Relaxed structures: amorphous Ge17Se50Te33

A learned potential made each cell by melting and quenching, and DFT then relaxed it at 0 K.

A cell of the glass, with its volume free (Ge17Se50Te33), relaxed in r2SCAN+rVV10:
100
Lattice="14.804 0 0 0 14.804 0 0 0 14.804" pbc="T T T"
Se 7.261 4.392 0.026
Se 2.954 10.869 0.012
Te 11.472 11.94 0.093
Ge 2.163 2.407 0.406
Se 9.735 8.437 0.65
Te 8.795 0.588 0.747
Se 3.922 3.843 0.708
Te 13.844 4.933 0.787
Ge 13.181 13.722 0.944
Se 2.249 7.058 1.126
Se 2.466 0.159 1.18
Te 14.294 10.074 1.378
Se 0.143 2.793 1.621
Ge 8.305 3 1.646
Ge 1.991 9.376 1.589
Se 10.372 4.167 1.789
Se 6.346 10.074 1.908
Te 11.916 0.974 1.968
Te 10.161 11.848 2.52
Te 6.489 12.497 2.587
Te 14.735 12.435 2.74
Se 13.778 6.335 2.958
Te 10.669 7.474 3.098
Te 3.9 0.576 3.292
Te 3.227 3.983 3.377
Se 7.205 2.94 3.785
Te 5.747 5.038 3.814
Se 2.818 9.756 3.767
Se 4.203 12.901 3.752
Se 8.168 7.431 4.053
Te 11.301 9.994 4.256
Te 11.966 14.247 4.329
Te 10.562 3.94 4.361
Te 13.284 4.119 4.504
Te 2.716 7.269 4.678
Se 0.93 0.688 4.813
Te 8.672 13.531 5.369
Te 13.419 1.295 5.888
Se 11.419 7.365 5.919
Te 0.017 11.253 5.98
Se 3.163 4.526 6.172
Ge 9.086 7.413 6.272
Te 14.421 8.55 6.428
Se 5.273 11.053 6.457
Se 12.555 12.166 6.474
Se 1.644 14.431 6.831
Se 2.116 8.351 6.925
Te 4.204 14.74 7.197
Te 1.162 3.476 7.321
Se 5.235 7.376 7.323
Te 6.894 12.798 7.409
Se 8.709 9.415 7.483
Se 9.146 5.393 7.572
Te 9.976 14.327 7.68
Se 14.383 5.389 7.82
Ge 6.356 9.412 7.804
Se 8.727 1.72 8.2
Se 4.638 2.12 8.476
Se 7.151 4.667 8.596
Te 14.55 12.058 9.26
Se 12.424 10.618 9.514
Ge 4.615 7.07 9.635
Se 11.878 7.079 9.604
Te 3.035 12.67 9.679
Ge 0.695 6.106 9.821
Se 11.25 3.557 9.865
Se 2.972 5.363 10.013
Se 6.215 10.011 10.117
Se 0.739 8.45 10.213
Se 4.003 9.261 10.381
Ge 8.47 1.1 10.496
Se 14.058 0.924 10.558
Ge 4.827 1.16 10.652
Te 6.764 6.051 10.715
Ge 13.219 8.701 10.683
Se 6.648 14.421 10.863
Se 10.454 14.639 10.994
Ge 11.925 1.708 11.19
Ge 12.215 5.32 11.167
Se 2.877 14.728 11.217
Te 1.241 11.507 11.537
Te 9.548 11.128 11.588
Se 14.5 5.033 11.727
Se 9.169 8.641 11.854
Se 8.583 2.916 11.989
Se 4.778 3.031 12.122
Ge 14.42 1.199 12.898
Se 1.636 2.406 12.903
Se 10.891 5.529 13.148
Se 13.004 8.848 13.055
Se 5.795 11.93 13.142
Ge 6.705 2.55 13.41
Ge 10.821 7.898 13.423
Se 12.365 2.257 13.487
Te 2.892 7.173 13.488
Te 5.554 7.661 13.834
Te 8.264 12.192 13.759
Se 14.721 13.893 13.925
Ge 5.21 10.163 14.606
Se 6.337 0.628 14.698

A cell of the glass, with its volume free (Ge17Se50Te33), relaxed in r2SCAN+rVV10:
100
Lattice="14.8811 0 0 0 14.8811 0 0 0 14.8811" pbc="T T T"
Te 7.296 2.001 0.075
Se 12.222 9.426 0.072
Te 10.537 1.503 0.172
Te 11.424 5.498 0.476
Se 1.951 14.244 0.498
Te 3.742 11.669 0.555
Se 6.13 5.521 0.83
Ge 3.944 0.409 1.029
Te 13.425 13.605 0.966
Se 0.24 7.578 1.112
Te 14.78 1.095 1.183
Se 2.521 4.499 1.396
Se 5.418 13.436 1.457
Te 7.66 10.678 1.921
Ge 4.226 5.95 2.206
Te 12.366 2.431 2.378
Se 3.631 8.234 2.523
Te 10.035 13.931 2.475
Se 4.044 1.77 2.973
Se 11.964 7.61 3.183
Te 7.688 8.346 3.397
Te 7.785 0.254 3.51
Se 13.654 11.149 3.49
Te 9.161 5.017 3.749
Se 1.059 10.728 3.708
Te 13.061 5.483 4.047
Te 11.898 0.301 4.115
Se 4.456 12.817 4.209
Se 4.655 5.404 4.478
Ge 3.508 0.12 4.598
Se 1.163 14.605 4.588
Se 0.474 6.472 4.689
Ge 4.322 7.76 4.761
Se 9.732 10.346 4.858
Ge 11.019 8.317 5.267
Se 6.244 8.975 5.41
Ge 1.405 12.394 5.394
Te 7.872 3.388 5.542
Te 7.39 13.525 5.748
Ge 13.055 10.973 5.802
Se 14.862 2.991 5.879
Se 9.866 6.426 6.129
Se 10.983 12.066 6.063
Se 4.338 1.539 6.321
Se 2.68 8.481 6.302
Se 3.53 12.159 6.382
Te 10.74 2.183 6.625
Ge 0.465 5.197 6.675
Se 12.818 8.802 6.731
Se 14.659 12.093 7.087
Te 6.767 5.296 7.195
Se 2.537 4.861 7.801
Se 12.414 0.678 7.899
Ge 14.297 2.104 8.001
Te 8.863 14.278 8.063
Se 13.587 5.707 8.187
Ge 2.945 7.138 8.254
Se 1.279 0.687 8.41
Te 4.694 0.386 8.592
Se 10.064 7.469 8.55
Te 6.666 12.426 8.789
Te 7.181 1.525 8.953
Te 10.101 3.256 9.226
Te 8.607 5.662 9.4
Se 1.164 8.146 9.522
Se 14.056 3.868 9.627
Te 2.158 10.527 9.63
Te 5.129 7.215 9.737
Se 5.368 4.586 10.035
Se 8.226 10.782 10.031
Te 4.908 10.324 10.124
Se 14.379 12.883 10.238
Ge 0.737 14.843 10.596
Se 10.351 13.942 10.881
Se 12.448 10.314 11.141
Ge 8.872 12.36 11.709
Se 14.403 1.584 11.818
Se 2.705 14.769 11.898
Se 10.335 7.441 12.146
Te 1.989 2.422 12.19
Se 4.638 4.212 12.287
Ge 13.704 12.013 12.334
Se 14.049 6.774 12.405
Se 6.763 7.536 12.512
Te 2.729 11.237 12.494
Te 8.515 0.871 12.697
Se 7.108 13.585 12.768
Ge 11.067 9.584 12.892
Se 0.274 4.875 13.308
Te 11.571 3.542 13.376
Se 12.374 13.621 13.507
Ge 5.189 6.159 13.587
Se 0.458 10.837 13.63
Se 9.407 11.061 13.624
Se 3.272 7.564 13.827
Te 8.838 6.814 14.093
Se 4.787 1.793 14.209
Ge 13.237 7.316 14.576
Te 5.984 10.117 14.717
Ge 1.673 6.112 14.796

A cell of the glass, with its volume free (Ge17Se50Te33), relaxed in r2SCAN+rVV10:
100
Lattice="14.8164 0 0 0 14.8164 0 0 0 14.8164" pbc="T T T"
Se 4.463 7.057 0.039
Se 1.473 9.406 0.143
Ge 12.005 1.994 0.237
Se 13.72 0.324 0.26
Se 6.474 2.28 0.492
Te 3.968 2.089 0.908
Te 3.581 12.903 0.97
Te 10.932 7.78 1.095
Se 9.868 13.221 1.114
Te 0.515 1.857 1.529
Se 10.549 5.32 1.53
Se 13.075 11.175 2.151
Te 10.484 1.954 2.404
Se 1.509 5.843 2.391
Te 4.232 6.443 2.534
Se 7.038 11.855 2.594
Te 7.14 7.593 2.682
Te 8.299 4.96 2.804
Te 10.565 11.511 2.813
Te 6.055 14.179 2.82
Te 1.564 13.17 2.861
Te 5.3 10.115 3.449
Se 1.202 9.545 3.978
Ge 0.581 7.221 4.052
Te 12.801 7.456 4.108
Ge 13.646 9.952 4.102
Te 11.792 3.538 4.278
Se 1.206 3.171 4.365
Te 7.988 0.397 4.632
Se 2.932 14.472 4.553
Se 12.094 14.529 4.791
Te 6.296 2.544 5.081
Te 9.244 5.464 5.387
Te 6.59 6.692 5.467
Te 3.103 4.378 5.664
Te 14.046 13.252 5.83
Te 0.91 1.139 5.936
Se 12.865 10.957 6.093
Ge 11.98 1.674 6.157
Te 6.061 9.868 6.176
Te 1.192 6.24 6.493
Te 3.35 8.244 6.556
Te 2.858 12.39 6.739
Se 5.407 12.311 6.807
Se 9.286 12.318 7.048
Se 10.264 8.767 7.207
Se 9.885 2.1 7.279
Se 13.766 2.211 7.525
Se 4.34 0.498 7.622
Se 11.995 5.446 7.602
Te 6.043 2.439 7.795
Te 4.713 6.244 7.883
Ge 11.987 7.682 8.448
Se 14.194 8.618 8.45
Se 8.128 13.682 8.547
Ge 9.766 10.6 8.67
Se 2.521 10.816 8.843
Se 2.13 3.372 8.943
Se 8.379 5.004 9.011
Ge 9.676 0.585 9.113
Ge 2.923 1.191 9.399
Te 6.401 8.619 9.386
Ge 10.691 5.161 9.593
Se 1.109 14.494 9.618
Se 11.765 10.993 9.853
Se 11.799 14.728 9.903
Se 8.022 10.395 10.295
Ge 2.425 12.622 10.34
Se 11.138 7.265 10.638
Ge 0.112 7.663 10.582
Se 8.147 1.575 10.692
Te 5.038 13.49 10.727
Se 11.645 3.343 10.752
Se 14.277 5.395 10.773
Te 7.325 6.455 10.815
Ge 1.306 3.927 11.079
Se 2.342 8.278 11.172
Ge 11.139 12.848 11.22
Se 4.357 1.215 11.277
Ge 9.794 2.613 12.04
Se 8.898 12.977 12.084
Se 13.783 8.908 12.234
Se 0.39 2.087 12.259
Se 3.081 4.75 12.391
Se 1.501 12.1 12.454
Ge 1.152 9.748 12.639
Se 5.555 12.361 12.79
Se 12.558 12.553 13.125
Te 6.41 3.882 13.241
Se 8.876 4.452 13.255
Se 10.488 0.924 13.547
Se 11.379 10.526 13.591
Te 9.154 8.094 13.772
Ge 9.398 11.73 14.072
Se 3.379 0.119 14.243
Ge 0.238 3.402 14.245
Se 1.633 5.36 14.162
Se 12.781 4.152 14.4
Se 7.791 10.044 14.694
Te 4.013 9.558 14.787

A cell of the glass, with its volume free (Ge17Se50Te33), relaxed in r2SCAN+rVV10:
100
Lattice="14.7566 0 0 0 14.7566 0 0 0 14.7566" pbc="T T T"
Se 7.903 6.996 0.017
Ge 5.57 6.705 0.185
Se 1.093 7.483 0.329
Ge 2.866 9.082 0.427
Se -0.001 1.71 0.461
Te 3.831 0.694 1.022
Te 7.673 9.492 1.062
Se 10.903 12.531 1.108
Se 10.745 2.901 1.404
Te 8.178 2.975 1.355
Se 7.576 0.472 1.519
Te 4.83 3.76 1.839
Te 12.61 6.745 1.773
Se 1.499 0.956 2.212
Se 4.895 6.373 2.427
Se 3.963 9.735 2.408
Te 7.972 12.124 2.583
Se 14.743 10.308 2.739
Te 0.212 4.968 2.791
Te 9.763 9.179 2.877
Te 10.123 6.456 3.061
Ge 11.333 13.175 3.326
Ge 2.162 10.575 3.716
Se 13.646 13.564 3.879
Se 10.194 0.434 3.966
Te 2.476 3.532 4.165
Se 2.609 12.904 4.198
Te 4.909 0.464 4.432
Te 13.638 8.761 4.43
Te 1.062 7.028 4.55
Se 6.6 11.29 4.576
Se 13.997 1.551 4.699
Te 6.467 2.704 4.817
Se 10.948 11.568 5.07
Se 3.671 5.45 5.248
Te 7.962 6.483 5.473
Ge 11.754 1.336 5.573
Te 14.456 3.912 5.736
Ge 6.31 13.35 5.699
Se 2.593 9.707 5.894
Ge 12.769 12.79 5.997
Te 10.291 3.498 6.061
Se 6.231 8.207 6.344
Ge 2.878 12.052 6.403
Te 10 8.233 6.65
Te 8.551 14.068 6.85
Se 14.167 11.333 7.21
Se 6.23 3.217 7.301
Se 12.038 14.569 7.42
Se 2.683 1.392 7.55
Se 4.952 12.517 7.506
Se 13.618 6.725 7.695
Se 2.69 5.392 7.898
Se 14.053 2.911 8.111
Ge 3.946 3.369 8.05
Ge 7.807 8.418 8.134
Te 1.141 12.973 8.074
Se 10.713 3.98 8.485
Se 11.535 9.616 8.818
Te 11.335 6.587 8.957
Te 4.556 0.429 9.12
Ge 14.286 4.985 9.264
Se 7.721 6.368 9.31
Se 7.792 10.352 9.549
Te 7.878 14.015 9.524
Se 8.755 1.714 9.587
Te 1.624 9.198 9.612
Te 4.272 9.647 10.032
Se 1.7 5.128 10.138
Se 4.454 2.801 10.315
Te 0.388 0.926 10.492
Ge 9.96 9.94 10.539
Se 4.366 12.125 10.84
Se 12.647 5.358 10.918
Te 12.474 1.059 10.984
Se 14.378 11.805 11.212
Te 7.541 7.191 11.745
Se 1.059 7.836 11.665
Se 10.432 11.962 11.74
Ge 8.707 1.95 11.943
Se 9.949 7.993 11.978
Te 0.867 13.702 12.414
Se 9.391 4.151 12.518
Se 6.495 1.32 12.596
Ge 12.582 11.621 12.769
Se 13.11 2.659 12.917
Se 9.965 0.373 13.205
Te 4.75 12.39 13.343
Se 3.001 1.442 13.447
Ge 0.275 9.148 13.497
Se 7.291 12.323 13.48
Se 12.672 9.436 13.726
Te 4.828 4.489 13.809
Se 4.701 8.588 13.768
Ge 11.23 3.721 13.985
Ge 7.759 14.609 13.962
Se 12.307 5.878 14.115
Te 1.632 3.459 14.201
Se 1.663 10.935 14.302
Te 13.073 13.474 14.559

A cell of the glass, with its volume free (Ge17Se50Te33), relaxed in r2SCAN+rVV10:
100
Lattice="14.9101 0 0 0 14.9101 0 0 0 14.9101" pbc="T T T"
Se 13.765 12.984 0.342
Se 14.498 5.075 0.385
Te 11.088 1.179 0.524
Ge 1.936 0.847 0.581
Te 2.459 9.81 0.587
Se 13.937 9.133 0.838
Te 6.227 5.9 0.926
Se 2.751 13.579 1.062
Se 11.328 6.268 1.167
Se 4.762 10.685 1.208
Te 3.655 2.71 1.398
Se 2.412 7.479 1.627
Se 0.029 1.617 1.72
Se 7.887 7.397 2.166
Ge 13.818 14.489 2.166
Ge 12.46 8.053 2.308
Te 7.155 0.715 2.575
Se 11.549 0 2.743
Se 9.006 3.551 2.707
Ge 14.456 5.153 2.767
Ge 9.64 5.845 2.8
Se 10.919 9.753 2.992
Se 6.871 13.147 3.199
Se 12.758 3.574 3.291
Ge 2.28 13.571 3.386
Se 1.716 4.849 3.687
Se 13.939 7.182 3.915
Se 14.896 13.322 3.937
Te 4.575 8.137 4.304
Se 3.652 0.381 4.369
Se 3.318 11.705 4.407
Ge 5.051 13.336 4.76
Ge 8.398 3.386 5.045
Se 10.108 6.666 5.009
Ge 11.858 10.514 5.06
Te 6.848 9.382 5.239
Te 1.452 2.696 5.293
Se 14.214 10.01 5.26
Ge 13.799 3.076 5.352
Se 7.007 1.593 5.522
Se 11.411 12.784 5.459
Se 7.237 5.345 5.73
Te 5.093 3.903 5.939
Se 12.965 1.008 6.136
Te 8.789 12.794 6.089
Te 3.681 6.357 6.185
Se 10.318 2.99 6.403
Ge 11.209 5.176 6.582
Se 13.562 4.941 6.788
Se 10.902 9.199 6.752
Te 0.383 0.257 6.883
Se 5.928 13.203 6.902
Te 5.598 10.32 7.537
Te 14.5 11.184 7.492
Se 8.982 11.766 8.416
Se 10.614 6.123 8.737
Se 5.894 7.885 8.693
Te 1.41 8.522 8.676
Te 12.252 10.087 8.829
Se 2.92 13.701 8.761
Se 10.485 0.493 8.929
Se 7.741 3.152 9.019
Se 3.741 2.862 9.202
Se 2.664 6.342 9.381
Te 12.854 7.156 9.393
Te 0.039 1.194 9.509
Ge 9.474 13.5 9.921
Te 4.306 0.468 10.095
Te 0.773 13.467 10.197
Ge 8.897 1.551 10.36
Te 5.733 4.011 10.358
Se 4.463 10.862 10.404
Te 13.722 4.568 10.68
Ge 5.76 8.902 10.834
Te 1.868 10.129 10.891
Se 7.692 14.547 11.108
Te 1.412 5.025 11.277
Se 13.927 10.299 11.282
Se 8.094 9.326 11.385
Se 10.79 12.081 11.368
Te 8.367 5.736 11.833
Se 12.852 14.652 11.947
Se 10.178 2.427 12.192
Te 12.329 8.628 12.392
Se 4.803 7.588 12.565
Te 4.435 13.21 12.662
Te 14.261 1.73 12.764
Se 1.368 7.115 12.817
Se 1.718 0.886 13.105
Te 5.207 0.861 13.545
Se 10.102 12.651 13.531
Te 8.304 3.501 13.557
Ge 6.874 6.983 13.551
Te 8.371 9.067 13.936
Te 6.047 11.373 13.998
Ge 11.987 14.048 14.084
Se 3.485 4.291 14.31
Se 12.182 10.071 14.487
Te 7.631 0.339 14.755
Ge 1.756 5.929 14.85

A cell of the glass, with its volume free (Ge17Se50Te33), relaxed in r2SCAN+rVV10:
100
Lattice="14.7547 0 0 0 14.7547 0 0 0 14.7547" pbc="T T T"
Se 5.79 9.625 0.246
Se 1.922 3.704 0.42
Se 4.191 4.181 0.815
Se 9.623 9.35 0.927
Se 11.239 0.052 1.139
Ge 4.648 1.927 1.495
Ge 10.776 3.626 1.523
Se 13.133 3.909 1.533
Ge 2.696 7.574 1.463
Ge 0.442 12.988 1.461
Se 13.469 11.316 1.593
Te 9.037 11.817 1.608
Se 6.995 1.802 1.716
Se 0.374 6.976 1.679
Te 7.307 5.612 1.776
Se 14.643 0.555 1.869
Ge 6.63 10.97 2.012
Te 9.972 5.951 2.245
Se 2.833 9.844 2.239
Se 5.311 12.933 2.37
Te 10.168 1.541 3.002
Te 7.37 14.348 3.029
Se 4.015 6.614 3.218
Se 2.072 12.803 3.184
Ge 1.632 0.371 3.493
Se 3.638 1.644 3.62
Ge 13.486 4.681 3.783
Ge 4.198 8.886 3.966
Se 6.507 9.565 3.974
Se 1.064 4.295 4.062
Se 12.701 6.928 4.214
Te 6.708 4.875 4.565
Te 12.378 13.826 4.558
Te 0.163 8.129 4.818
Se 13.597 11.617 4.894
Se 8.576 3.417 5.33
Se 12.665 3.198 5.471
Se 0.962 0.649 5.774
Ge 0.251 2.924 5.824
Se 5.885 12.138 5.812
Te 10.096 13.539 6.016
Te 8.395 7.682 6.137
Se 3.204 9.116 6.063
Se 0.768 11.815 6.277
Se 9.895 9.657 6.435
Te 6.889 1.36 6.592
Te 4.84 3.123 6.633
Te 4.671 14.192 6.698
Te 4.521 6.787 7.14
Se 10.488 0.889 7.45
Te 0.1 7.879 7.579
Se 1.041 3.97 7.817
Se 11.914 6.935 7.8
Te 9.545 5.738 7.857
Te 6.206 10.607 7.885
Ge 14.686 10.483 8.054
Te 8.858 10.827 8.537
Se 12.506 11.275 8.525
Te 5.902 4.665 8.675
Te 3.022 12.506 8.979
Se 14.222 0.553 9.229
Se 12.087 3.47 9.241
Se 7.575 13.679 9.337
Ge 14.385 2.902 9.421
Te 3.278 7.523 9.504
Ge 9.591 0.224 9.569
Ge 12.455 5.749 9.81
Se 1.367 10.657 9.968
Se 5.929 0.51 10.159
Se 9.127 2.33 10.547
Se 14.641 6.159 10.549
Te 12.199 9.62 10.465
Te 1.566 14.673 10.606
Te 8.744 6.228 10.757
Se 11.052 13.609 10.907
Te 5.86 9.476 11.141
Te 5.346 6.701 11.196
Se 0.256 3.859 11.531
Te 4.032 3.183 11.603
Se 11.163 6.498 11.645
Te 4.272 12.997 11.627
Ge 7.377 1.386 11.845
Se 8.202 10.067 11.981
Se 11.963 0.564 12.175
Te 13.817 11.108 12.223
Se 0.488 1.347 12.705
Se 6.209 3.132 12.936
Te 1.222 8.685 13.311
Se 8.241 14.517 13.359
Ge 2.556 2.126 13.527
Te 7.763 6.457 13.586
Te 3.199 11.432 13.621
Ge 10.282 0.9 13.874
Se 1.096 12.928 13.875
Se 10.101 3.273 14.018
Se 3.353 7.302 13.97
Ge 7.913 9.005 14.104
Se 14.453 6.82 14.159
Te 12.189 12.049 14.296
Se 3.783 0.412 14.651
